Relaxed surfaces of HfTaCo2 (Fm-3m)

Miller indices refer to the conventional cell with roughly a = 6.2 Å. A slab's termination, or an adsorbate's site, needn't be the most stable one. Unless it was free, the lattice is the bulk crystal's, which may come from another functional.

A (110) slab (10 Co, 5 Hf and 5 Ta atoms, net moment 9.5 μB), relaxed in r2SCAN:
20
Lattice="4.4058 0 0 0 6.2307 0 0 0 23.8115" pbc="T T F"
Hf 0 0 7.355
Ta 0 3.115 7.579
Co 2.203 1.621 7.741
Co 2.203 4.61 7.741
Ta 2.203 0 9.635
Co 0 1.504 9.627
Co 0 4.727 9.627
Hf 2.203 3.115 9.783
Hf 0 0 11.906
Co 2.203 1.494 11.906
Ta 0 3.115 11.906
Co 2.203 4.737 11.906
Hf 2.203 3.115 14.029
Ta 2.203 0 14.176
Co 0 1.504 14.184
Co 0 4.727 14.184
Co 2.203 1.621 16.071
Co 2.203 4.61 16.071
Ta 0 3.115 16.233
Hf 0 0 16.457

A (331) slab (32 Co, 16 Hf and 16 Ta atoms, net moment 32.8 μB), relaxed in r2SCAN with the first 22 atoms held:
64
Lattice="8.8115 0 0 2.2029 9.6021 0 0 0 26.4354" pbc="T T F"
Co 2.203 2.527 11.431
Co 6.609 2.527 11.431
Hf 4.406 1.011 11.788
Hf 8.812 1.011 11.788
Co 4.406 9.097 12.146
Co 8.812 9.097 12.146
Ta 2.203 7.581 12.503
Ta 6.609 7.581 12.503
Co 4.406 6.065 12.86
Co 8.812 6.065 12.86
Hf 2.203 4.548 13.218
Hf 6.609 4.548 13.218
Co 4.406 3.032 13.575
Co 8.812 3.032 13.575
Ta 2.203 1.516 13.932
Ta 6.609 1.516 13.932
Co 0 0 14.29
Co 4.406 0 14.29
Hf 4.406 8.086 14.647
Hf 8.812 8.086 14.647
Co 2.203 6.57 15.004
Co 6.609 6.57 15.004
Hf 0.002 0.01 7.624
Co 4.195 8.07 8.177
Co 9.022 8.073 8.164
Ta 2.207 6.582 8.311
Ta 6.605 6.547 8.355
Hf 2.199 3.502 8.807
Hf 6.612 3.497 8.797
Co 4.439 5.148 8.804
Co 8.773 5.15 8.8
Co 8.812 1.926 9.407
Co 4.403 2.05 9.505
Ta 2.275 0.517 9.577
Ta 6.538 0.516 9.573
Co 2.201 8.618 10.018
Co 6.608 8.563 9.969
Hf 4.401 7.093 10.423
Hf 8.815 7.092 10.418
Co 6.608 5.505 10.649
Co 2.202 5.493 10.672
Ta 4.407 4.01 11.024
Ta 8.81 4.017 11.023
Ta 4.405 5.087 15.412
Ta 8.813 5.08 15.412
Co 2.203 3.591 15.786
Co 6.609 3.604 15.763
Hf 4.411 2.004 16.013
Hf 8.808 2.005 16.017
Co 6.61 0.478 16.417
Co 2.204 0.533 16.466
Co 4.409 7.047 16.93
Ta 2.274 8.581 16.862
Ta 6.537 8.58 16.858
Co 8.811 7.17 17.028
Co 4.373 3.949 17.631
Co 8.85 3.947 17.636
Hf 2.2 5.6 17.639
Hf 6.613 5.595 17.628
Ta 2.207 2.55 18.08
Ta 6.604 2.515 18.125
Co 4.616 1.027 18.258
Co 8.601 1.023 18.272
Hf 8.809 9.087 18.811

A (211) slab (18 Co, 9 Hf and 9 Ta atoms, net moment 14.6 μB), relaxed in r2SCAN:
36
Lattice="4.4058 0 0 0 10.7919 0 0 0 25.1747" pbc="T T F"
Hf 0 10.764 7.557
Ta 0 5.351 7.707
Co 0 2.64 7.823
Co 0 7.963 7.76
Hf 2.203 7.245 8.639
Ta 2.203 1.823 8.727
Co 2.203 4.585 8.791
Co 2.203 10.039 8.871
Co 0 0.837 10.003
Co 0 6.26 10.022
Ta 0 8.978 9.991
Hf 0 3.573 10.09
Hf 2.203 0.018 11.342
Co 2.203 2.691 11.29
Ta 2.203 5.426 11.309
Co 2.203 8.095 11.256
Ta 0 1.799 12.587
Co 0 4.516 12.608
Hf 0 7.195 12.587
Co 0 9.873 12.567
Hf 2.203 3.58 13.833
Co 2.203 0.907 13.885
Co 2.203 6.294 13.919
Ta 2.203 8.963 13.865
Hf 0 0.024 15.084
Co 0 2.761 15.172
Ta 0 5.411 15.184
Co 0 8.13 15.152
Co 2.203 4.35 16.304
Ta 2.203 1.774 16.447
Co 2.203 9.805 16.384
Hf 2.203 7.144 16.536
Co 0 0.957 17.352
Co 0 6.426 17.414
Ta 0 9.038 17.468
Hf 0 3.626 17.618

A (210) slab (32 Co, 16 Hf and 16 Ta atoms, net moment 35.6 μB), relaxed in r2SCAN with the first 20 atoms held:
64
Lattice="6.2307 0 0 0 13.9323 0 0 0 26.1458" pbc="T T F"
Co 1.558 3.483 11.68
Co 4.673 3.483 11.68
Co 1.558 10.449 11.68
Co 4.673 10.449 11.68
Hf 0 1.393 12.376
Ta 3.115 1.393 12.376
Ta 0 8.359 12.376
Hf 3.115 8.359 12.376
Co 1.558 6.27 13.073
Co 4.673 6.27 13.073
Co 1.558 13.236 13.073
Co 4.673 13.236 13.073
Ta 0 4.18 13.77
Hf 3.115 4.18 13.77
Hf 0 11.146 13.77
Ta 3.115 11.146 13.77
Co 1.558 2.09 14.466
Co 4.673 2.09 14.466
Co 1.558 9.056 14.466
Co 4.673 9.056 14.466
Co 1.546 1.849 7.74
Co 4.685 1.849 7.74
Hf 0 13.791 8.148
Hf 3.115 6.842 8.257
Ta 3.115 13.888 8.309
Ta 0 6.776 8.4
Co 1.518 4.969 9.101
Co 4.713 4.969 9.101
Co 1.627 11.913 9.148
Co 4.604 11.913 9.148
Hf 0 9.791 9.431
Ta 0 2.793 9.499
Hf 3.115 2.836 9.506
Ta 3.115 9.824 9.597
Co 1.576 7.724 10.224
Co 4.654 7.724 10.224
Co 1.548 0.688 10.293
Co 4.683 0.688 10.293
Ta 3.115 5.574 10.995
Ta 0 12.512 10.969
Hf 0 5.589 11.058
Hf 3.115 12.553 11.064
Hf 0 6.952 15.082
Hf 3.115 13.916 15.088
Ta 0 -0.001 15.151
Ta 3.115 6.994 15.177
Co 1.568 4.885 15.852
Co 4.663 4.885 15.852
Co 1.539 11.781 15.922
Co 4.692 11.781 15.922
Ta 0 9.681 16.549
Hf 0 2.737 16.639
Ta 3.115 2.78 16.647
Hf 3.115 9.714 16.715
Co 1.597 0.603 17.045
Co 4.633 0.603 17.045
Co 1.488 7.592 16.998
Co 4.742 7.592 16.998
Ta 3.115 12.729 17.745
Ta 0 5.617 17.837
Hf 0 12.663 17.889
Hf 3.115 5.715 17.997
Co 1.57 3.724 18.406
Co 4.661 3.724 18.406

A (111) slab (12 Co, 6 Hf and 6 Ta atoms, net moment 11 μB), relaxed in r2SCAN:
24
Lattice="4.4058 0 0 0 7.631 0 0 0 25.7919" pbc="T T F"
Hf 0 7.607 7.638
Co 2.203 6.532 8.644
Co 0 2.388 8.714
Ta 0 5.061 9.239
Ta 2.203 1.308 9.307
Co 2.203 3.875 10.115
Co 0 7.591 10.196
Hf 0 2.569 11.131
Hf 2.203 6.345 11.111
Co 0 5.114 11.92
Co 2.203 1.25 11.972
Ta 0 0 12.896
Ta 2.203 3.816 12.896
Co 2.203 6.381 13.82
Co 0 2.517 13.872
Hf 2.203 1.287 14.681
Hf 0 5.063 14.661
Co 0 0.04 15.596
Co 2.203 3.756 15.677
Ta 2.203 6.323 16.485
Ta 0 2.57 16.553
Co 2.203 1.099 17.148
Co 0 5.243 17.078
Hf 0 0.024 18.154
